Relaxed structures: Al0.5625Ga0.4375As/AlAs0.75P0.25 on GaAs(001)

Each layer is strained to the substrate's lattice, and an alloy is one quasirandom cell.

A superlattice of the two layers (Al37As42Ga11P6), relaxed in r2SCAN:
96
Lattice="7.9917 0 0 0 7.9917 0 0 0 33.7281" pbc="T T T"
Al 0.004 4.003 0.734
Ga 3.996 4.037 0.705
Al 4.005 7.944 0.689
Al 7.984 7.986 0.725
As 2.005 4.002 2.134
As 5.99 4.005 2.133
As 2.009 7.986 2.115
As 5.985 7.982 2.13
Al 2.011 1.996 3.536
Ga 5.982 1.999 3.542
Ga 2 5.995 3.551
Ga 5.991 5.991 3.559
As 0.003 1.995 4.948
As 3.993 1.993 4.968
As 0.001 5.998 4.968
As 3.994 5.999 4.973
Al -0.001 0.005 6.381
Al 3.997 0.001 6.389
Ga 0 3.994 6.372
Ga 3.996 3.996 6.379
As 1.997 0.002 7.798
As 5.995 0.004 7.798
As 1.996 3.994 7.798
As 5.995 3.99 7.797
Al 1.997 1.998 9.216
Al 5.994 1.996 9.222
Al 1.996 5.993 9.209
Ga 5.993 5.991 9.211
As 0.001 1.996 10.634
As 3.994 1.995 10.634
As 0.002 5.996 10.632
As 3.993 5.997 10.632
Al -0.001 3.998 12.041
Al 3.993 0 12.059
Ga 3.997 3.997 12.052
Al 0.003 7.99 12.053
As 1.996 0.004 13.479
As 5.996 0.002 13.462
As 1.992 3.992 13.461
As 5.999 3.995 13.461
Al 1.995 2.008 14.894
Ga 5.997 1.999 14.884
Ga 1.998 5.983 14.884
Ga 5.992 5.994 14.876
As 3.998 2.01 16.301
As 7.989 2.01 16.321
As 4.001 5.984 16.299
As 7.986 5.984 16.302
Al 3.995 0.001 17.692
Al 4.036 3.997 17.731
Al 7.95 4.007 17.747
Al 0.001 7.983 17.708
As 2.006 4.007 19.121
P 5.985 4.007 19.105
As 2.007 7.981 19.123
As 5.986 7.981 19.104
Al 2.001 2 20.521
Al 5.99 2.04 20.455
Al 5.951 5.953 20.495
Al 2.044 5.991 20.56
As 4.02 2.004 21.903
As 7.967 2.004 21.898
P 4.022 5.987 21.904
As 7.969 5.988 21.896
Al 4.042 4.037 23.281
Al 7.945 3.999 23.314
Al 4.048 7.95 23.272
Al 7.94 7.989 23.305
As 2.006 4.002 24.66
P 5.986 4.002 24.664
As 2.006 7.985 24.66
P 5.986 7.985 24.663
Al 5.987 1.998 25.987
Al 5.994 5.994 25.995
Al 2.003 2.004 26.069
Al 1.998 5.988 26.078
As 4.022 2.006 27.448
As 4.022 5.986 27.449
As 7.965 5.986 27.45
As 7.966 2.006 27.45
Al 4.009 0.001 28.845
Al 4.048 3.996 28.879
Al 7.938 4.003 28.888
Al 7.978 7.985 28.856
As 2.004 4.005 30.246
P 5.987 4.005 30.269
As 2.006 7.983 30.252
As 5.986 7.985 30.277
Al 1.999 2.003 31.648
Al 5.992 2.044 31.624
Al 5.949 5.95 31.661
Al 2.044 5.989 31.685
As 4.002 2.002 33.048
As 7.985 2.006 33.05
P 4.003 5.985 33.045
As 7.985 5.988 33.041
